Relaxed structures: FeSn with Zn on 4 of 12 Sn sites

The cell and atoms relaxed within their starting symmetry. The learned potential PET-MAD chose the sites of any additives.

The crystal (Fe3Sn2Zn), relaxed in r2SCAN:
{"group": "P-6m2", "cell": {"a": 5.197, "c": 4.399}, "sites": [["Fe", "3j", 0.1701, 0.3402, 0], ["Sn", "1b", 0, 0, 0.5], ["Sn", "1e", "2/3", "1/3", 0], ["Zn", "1d", "1/3", "2/3", 0.5]]}
